Relaxed crystal structures

Ta5C4 (C2/m), relaxed in r2SCAN:
{"group": "C2/m", "cell": {"a": 10.371, "b": 3.146, "c": 7.69, "beta": 119.77}, "sites": [["Ta", "2a", 0, 0, 0], ["Ta", "4i", 0.204, 0, 0.8022], ["Ta", "4i", 0.3966, 0, 0.6066], ["C", "4i", 0.1992, 0, 0.303], ["C", "4i", 0.3974, 0, 0.0975]]}
